Relaxed surfaces of Zr3N (R-3c)

Miller indices refer to the conventional cell with roughly a = 5.7 Å, c = 15.7 Å. A slab's termination, or an adsorbate's site, needn't be the most stable one. Unless it was free, the lattice is the bulk crystal's, which may come from another functional.

A (0001) slab (4 N and 12 Zr atoms), relaxed in r2SCAN with the first 11 atoms held:
16
Lattice="5.672 0 0 -2.836 4.9121 0 0 0 24.1687" pbc="T T F"
Zr -0.915 1.712 6.32
Zr 1.811 3.263 6.32
Zr -0.896 4.849 6.32
N 0 3.275 7.599
Zr 0.858 1.637 8.87
Zr -1.847 3.35 8.87
Zr 0.989 4.836 8.87
N 0 0 10.179
Zr 1.847 0.076 11.489
Zr 4.683 1.562 11.489
Zr 1.978 3.275 11.489
N 2.836 1.637 12.751
Zr 0.977 1.698 14.095
Zr -1.854 3.217 14.095
Zr 0.877 4.909 14.095
N 0 3.275 14.954

A (0001) slab with H added as an adsorbate (1 H, 4 N and 12 Zr atoms), relaxed in r2SCAN with the first 9 atoms held:
17
Lattice="5.672 0 0 -2.836 4.9121 0 0 0 24.1687" pbc="T T F"
N 0 3.275 6.701
Zr 0.975 1.696 7.559
Zr -1.854 3.22 7.559
Zr 0.88 4.908 7.559
N 2.836 1.637 8.87
Zr 1.847 0.076 10.179
Zr 4.683 1.562 10.179
Zr 1.978 3.275 10.179
N 0 0 11.489
Zr 0.859 1.624 12.832
Zr -1.859 3.356 12.832
Zr 1 4.843 12.832
N 0 3.275 14.106
Zr -0.973 1.732 15.369
Zr 1.823 3.203 15.369
Zr -0.85 4.889 15.369
H 2.836 1.637 16.388

A (0001) slab with H added as an adsorbate (1 H, 4 N and 12 Zr atoms), relaxed in r2SCAN with the first 9 atoms held:
17
Lattice="5.672 0 0 -2.836 4.9121 0 0 0 24.1687" pbc="T T F"
N 0 3.275 6.701
Zr 0.975 1.696 7.559
Zr -1.854 3.22 7.559
Zr 0.88 4.908 7.559
N 2.836 1.637 8.87
Zr 1.847 0.076 10.179
Zr 4.683 1.562 10.179
Zr 1.978 3.275 10.179
N 0 0 11.489
Zr 0.854 1.63 12.822
Zr -1.856 3.353 12.837
Zr 0.999 4.83 12.842
N -0.003 3.278 14.116
Zr -0.938 4.909 15.345
Zr -0.912 1.695 15.365
Zr 1.813 3.226 15.389
H 0.906 1.638 16.395

A (0001) slab with H added as an adsorbate (1 H, 4 N and 12 Zr atoms), relaxed in r2SCAN with the first 9 atoms held:
17
Lattice="5.672 0 0 -2.836 4.9121 0 0 0 24.1687" pbc="T T F"
N 0 3.275 6.701
Zr 0.975 1.696 7.559
Zr -1.854 3.22 7.559
Zr 0.88 4.908 7.559
N 2.836 1.637 8.87
Zr 1.847 0.076 10.179
Zr 4.683 1.562 10.179
Zr 1.978 3.275 10.179
N 0 0 11.489
Zr 0.86 1.627 12.835
Zr -1.857 3.354 12.836
Zr 0.997 4.844 12.836
N 0 3.275 14.075
Zr -0.905 1.72 15.391
Zr 1.798 3.267 15.39
Zr -0.892 4.836 15.391
H 0.001 3.274 16.578
